Relaxed structures from a DFT study of Co(cyclo[CCHCHCHCH]) adsorbed on Co(0001)

They can include metastable forms and reference structures, such as a clean host or a free molecule. Learned potentials proposed many of the starting structures, and made any amorphous part.

A slab (C5Co65H4, net moment 105 μB), relaxed in rev-vdW-DF2 with the first 32 atoms held:
74
Lattice="9.913 0 0 -4.9565 8.5849 0 0 0 22.5" pbc="T T F"
Co 0 1.431 6
Co 2.478 1.431 6
Co 4.957 1.431 6
Co 7.435 1.431 6
Co -1.239 3.577 6
Co 1.239 3.577 6
Co 3.717 3.577 6
Co 6.196 3.577 6
Co -2.478 5.723 6
Co 0 5.723 6
Co 2.478 5.723 6
Co 4.957 5.723 6
Co -3.717 7.87 6
Co -1.239 7.87 6
Co 1.239 7.87 6
Co 3.717 7.87 6
Co 1.239 0.715 8.001
Co 3.717 0.715 8.001
Co 6.196 0.715 8.001
Co 8.674 0.715 8.001
Co 0 2.862 8.001
Co 2.478 2.862 8.001
Co 4.957 2.862 8.001
Co 7.435 2.862 8.001
Co -1.239 5.008 8.001
Co 1.239 5.008 8.001
Co 3.717 5.008 8.001
Co 6.196 5.008 8.001
Co -2.478 7.154 8.001
Co 0 7.154 8.001
Co 2.478 7.154 8.001
Co 4.957 7.154 8.001
Co 0.002 1.436 10.05
Co 2.477 1.441 10.014
Co 4.96 1.425 10.026
Co 7.441 1.437 10.034
Co -1.235 3.57 10.039
Co 1.247 3.589 10.044
Co 6.202 3.578 10.038
Co -2.48 5.716 10.034
Co 0.007 5.72 10.025
Co 2.486 5.712 10.048
Co -3.729 7.847 10.015
Co -1.248 7.867 10.024
Co 1.243 7.87 10.025
Co 3.724 7.872 10.046
Co 3.714 3.588 10.055
Co 4.938 5.712 10.063
Co -0.016 7.183 11.945
Co 1.293 0.629 11.963
Co 3.735 0.697 11.955
Co 6.203 0.716 11.972
Co 8.642 0.716 12.028
Co 2.501 2.811 11.996
Co 0.009 2.878 12.016
Co 4.977 2.851 11.96
Co 7.433 2.858 11.985
Co -1.255 5.016 11.958
Co 6.188 5.01 11.978
Co 1.195 5.063 12.013
Co -2.476 7.137 11.975
Co 2.482 7.173 11.972
Co 4.948 7.156 12.009
Co 3.693 4.988 12.108
Co 0.189 1.349 13.747
C 1.198 3.01 13.892
C 0.784 4.431 13.935
C 2.652 3.019 14.029
C 1.967 5.262 14.034
C 3.135 4.399 14.09
H -0.195 4.748 14.305
H 3.232 2.18 14.417
H 1.967 6.283 14.423
H 4.051 4.685 14.613

A slab (C5Co65H4, net moment 105.2 μB), relaxed in rev-vdW-DF2 with the first 32 atoms held:
74
Lattice="9.913 0 0 -4.9565 8.5849 0 0 0 22.5" pbc="T T F"
Co 0 1.431 6
Co 2.478 1.431 6
Co 4.957 1.431 6
Co 7.435 1.431 6
Co -1.239 3.577 6
Co 1.239 3.577 6
Co 3.717 3.577 6
Co 6.196 3.577 6
Co -2.478 5.723 6
Co 0 5.723 6
Co 2.478 5.723 6
Co 4.957 5.723 6
Co -3.717 7.87 6
Co -1.239 7.87 6
Co 1.239 7.87 6
Co 3.717 7.87 6
Co 1.239 0.715 8.001
Co 3.717 0.715 8.001
Co 6.196 0.715 8.001
Co 8.674 0.715 8.001
Co 0 2.862 8.001
Co 2.478 2.862 8.001
Co 4.957 2.862 8.001
Co 7.435 2.862 8.001
Co -1.239 5.008 8.001
Co 1.239 5.008 8.001
Co 3.717 5.008 8.001
Co 6.196 5.008 8.001
Co -2.478 7.154 8.001
Co 0 7.154 8.001
Co 2.478 7.154 8.001
Co 4.957 7.154 8.001
Co 0.002 1.429 10.034
Co 2.49 1.421 10.04
Co 4.948 1.414 10.042
Co 7.438 1.435 10.034
Co -1.241 3.572 10.034
Co 1.255 3.57 10.023
Co 3.728 3.573 10.034
Co 6.209 3.568 10.031
Co -2.468 5.737 10.041
Co 0.008 5.718 10.037
Co 2.484 5.72 10.034
Co 4.965 5.716 10.035
Co -3.704 7.864 10.039
Co 1.247 7.865 10.037
Co 3.731 7.859 10.024
Co -1.247 7.873 10.073
Co 1.242 0.713 11.978
Co 6.212 0.717 11.966
Co 8.625 0.674 11.999
Co 7.458 2.848 12.019
Co 0.012 2.925 11.998
Co 2.501 2.878 11.979
Co 4.989 2.869 11.959
Co -1.233 4.992 11.965
Co 1.253 5.013 11.974
Co 3.721 5.005 11.968
Co 6.204 4.973 11.957
Co 0.011 7.148 11.976
Co 2.481 7.139 11.975
Co 4.954 7.125 11.981
Co 3.752 0.735 12.077
Co -2.481 7.11 12.073
Co -0.17 1.532 13.743
C 1.465 0.582 13.963
C 2.82 1.145 14.002
C -3.322 7.71 13.994
C 3.781 0.073 14.09
C -1.918 7.392 14.086
H 3.029 2.172 14.318
H 5.795 7.025 14.303
H 4.772 0.172 14.536
H -1.522 6.478 14.533

A slab (C5Co65H4, net moment 105 μB), relaxed in rev-vdW-DF2 with the first 32 atoms held:
74
Lattice="9.913 0 0 -4.9565 8.5849 0 0 0 22.5" pbc="T T F"
Co 0 1.431 6
Co 2.478 1.431 6
Co 4.957 1.431 6
Co 7.435 1.431 6
Co -1.239 3.577 6
Co 1.239 3.577 6
Co 3.717 3.577 6
Co 6.196 3.577 6
Co -2.478 5.723 6
Co 0 5.723 6
Co 2.478 5.723 6
Co 4.957 5.723 6
Co -3.717 7.87 6
Co -1.239 7.87 6
Co 1.239 7.87 6
Co 3.717 7.87 6
Co 1.239 0.715 8.001
Co 3.717 0.715 8.001
Co 6.196 0.715 8.001
Co 8.674 0.715 8.001
Co 0 2.862 8.001
Co 2.478 2.862 8.001
Co 4.957 2.862 8.001
Co 7.435 2.862 8.001
Co -1.239 5.008 8.001
Co 1.239 5.008 8.001
Co 3.717 5.008 8.001
Co 6.196 5.008 8.001
Co -2.478 7.154 8.001
Co 0 7.154 8.001
Co 2.478 7.154 8.001
Co 4.957 7.154 8.001
Co 0 1.417 10.009
Co 2.477 1.429 10.039
Co 4.956 1.425 10.028
Co 7.44 1.437 10.033
Co -1.232 3.579 10.043
Co 1.246 3.573 10.028
Co 3.718 3.584 10.038
Co 6.207 3.572 10.033
Co -2.487 5.725 10.01
Co 0.003 5.727 10.027
Co 4.944 5.713 10.047
Co -3.721 7.863 10.043
Co -1.239 7.865 10.04
Co 1.251 7.86 10.042
Co 3.706 7.857 10.048
Co 2.493 5.726 10.062
Co 1.242 0.711 11.974
Co 3.721 0.716 11.973
Co 6.203 0.744 11.96
Co 8.675 0.724 11.962
Co 0.003 2.808 11.997
Co 2.504 2.843 11.978
Co 4.989 2.846 11.957
Co 7.451 2.869 12.008
Co -1.281 5.037 12.001
Co 1.209 4.992 11.98
Co 6.207 5 11.964
Co -2.479 7.158 11.975
Co -0.003 7.184 11.975
Co 4.955 7.15 11.976
Co 3.744 4.975 12.077
Co 2.47 7.184 12.085
Co -0.165 4.195 13.771
C 2.83 4.551 14.003
C 1.482 5.134 13.973
C 1.674 6.588 14.017
C 3.806 5.608 14.101
C 3.081 6.883 14.108
H 3.023 3.52 14.315
H 0.889 7.282 14.334
H 4.797 5.493 14.543
H 3.493 7.791 14.551

A slab (C5Co65H4, net moment 104.9 μB), relaxed in rev-vdW-DF2 with the first 32 atoms held:
74
Lattice="9.913 0 0 -4.9565 8.5849 0 0 0 22.5" pbc="T T F"
Co 0 1.431 6
Co 2.478 1.431 6
Co 4.957 1.431 6
Co 7.435 1.431 6
Co -1.239 3.577 6
Co 1.239 3.577 6
Co 3.717 3.577 6
Co 6.196 3.577 6
Co -2.478 5.723 6
Co 0 5.723 6
Co 2.478 5.723 6
Co 4.957 5.723 6
Co -3.717 7.87 6
Co -1.239 7.87 6
Co 1.239 7.87 6
Co 3.717 7.87 6
Co 1.239 0.715 8.001
Co 3.717 0.715 8.001
Co 6.196 0.715 8.001
Co 8.674 0.715 8.001
Co 0 2.862 8.001
Co 2.478 2.862 8.001
Co 4.957 2.862 8.001
Co 7.435 2.862 8.001
Co -1.239 5.008 8.001
Co 1.239 5.008 8.001
Co 3.717 5.008 8.001
Co 6.196 5.008 8.001
Co -2.478 7.154 8.001
Co 0 7.154 8.001
Co 2.478 7.154 8.001
Co 4.957 7.154 8.001
Co -0.002 1.427 10.034
Co 2.482 1.433 10.037
Co 4.958 1.433 10.036
Co 7.443 1.428 10.03
Co -1.235 3.574 10.033
Co 1.246 3.587 10.024
Co 3.721 3.579 10.033
Co 6.195 3.59 10.021
Co -2.472 5.731 10.041
Co 0.002 5.73 10.037
Co 2.485 5.729 10.034
Co 4.958 5.729 10.035
Co -3.697 7.865 10.041
Co 1.226 7.865 10.04
Co 3.721 7.881 10.031
Co -1.237 7.853 10.072
Co 1.231 0.724 11.964
Co 3.718 0.721 11.977
Co 6.207 0.725 11.961
Co 8.677 0.739 12.017
Co 0.062 2.837 11.999
Co 7.376 2.837 11.993
Co 2.493 2.866 11.973
Co 4.947 2.865 11.973
Co -1.234 5.008 11.982
Co 1.27 5.016 11.978
Co 3.721 5.008 11.967
Co 6.172 5.016 11.98
Co 2.507 7.176 11.958
Co 4.933 7.175 11.959
Co -2.515 7.167 12.073
Co 0.039 7.169 12.068
Co -1.245 3.364 13.745
C -1.244 5.252 13.971
C -2.408 6.146 13.998
C -0.067 6.126 13.988
C -1.96 7.515 14.082
C -0.491 7.503 14.079
H 0.925 5.779 14.296
H 6.509 5.816 14.313
H -2.538 8.323 14.532
H 0.103 8.297 14.533

A slab (C5Co65H4, net moment 105 μB), relaxed in rev-vdW-DF2 with the first 32 atoms held:
74
Lattice="9.913 0 0 -4.9565 8.5849 0 0 0 22.5" pbc="T T F"
Co 0 1.431 6
Co 2.478 1.431 6
Co 4.957 1.431 6
Co 7.435 1.431 6
Co -1.239 3.577 6
Co 1.239 3.577 6
Co 3.717 3.577 6
Co 6.196 3.577 6
Co -2.478 5.723 6
Co 0 5.723 6
Co 2.478 5.723 6
Co 4.957 5.723 6
Co -3.717 7.87 6
Co -1.239 7.87 6
Co 1.239 7.87 6
Co 3.717 7.87 6
Co 1.239 0.715 8.001
Co 3.717 0.715 8.001
Co 6.196 0.715 8.001
Co 8.674 0.715 8.001
Co 0 2.862 8.001
Co 2.478 2.862 8.001
Co 4.957 2.862 8.001
Co 7.435 2.862 8.001
Co -1.239 5.008 8.001
Co 1.239 5.008 8.001
Co 3.717 5.008 8.001
Co 6.196 5.008 8.001
Co -2.478 7.154 8.001
Co 0 7.154 8.001
Co 2.478 7.154 8.001
Co 4.957 7.154 8.001
Co 0.007 1.427 10.024
Co 2.489 1.429 10.034
Co 4.956 1.433 10.037
Co 7.438 1.431 10.023
Co -1.24 3.583 10.046
Co 1.249 3.577 10.049
Co 6.213 3.571 10.043
Co 2.455 5.718 10.017
Co 4.968 5.711 10.014
Co -3.718 7.869 10.027
Co -1.235 7.867 10.038
Co 1.233 7.867 10.033
Co 3.713 7.856 10.024
Co 3.724 3.571 10.051
Co -2.466 5.705 10.057
Co -0.016 5.705 10.066
Co 8.693 0.682 11.944
Co 1.247 0.716 11.972
Co 3.716 0.709 11.983
Co 6.197 0.695 11.957
Co 0.021 2.85 11.974
Co 2.468 2.828 12.034
Co 7.463 2.791 12.009
Co 4.977 2.858 12.014
Co 1.24 4.997 12.015
Co 6.163 5.047 11.994
Co 3.672 5.097 11.964
Co -0.003 7.141 11.978
Co -2.477 7.17 11.961
Co 2.464 7.161 11.975
Co 4.95 7.175 11.956
Co -1.267 4.99 12.113
Co 3.752 3.788 13.745
C 6.723 2.757 13.924
C 5.702 3.831 13.869
C -1.876 3.364 14.028
C 6.441 5.083 14.021
C -2.036 4.806 14.094
H 6.504 1.756 14.307
H -0.995 2.849 14.418
H 6.004 6.003 14.417
H -1.334 5.449 14.631
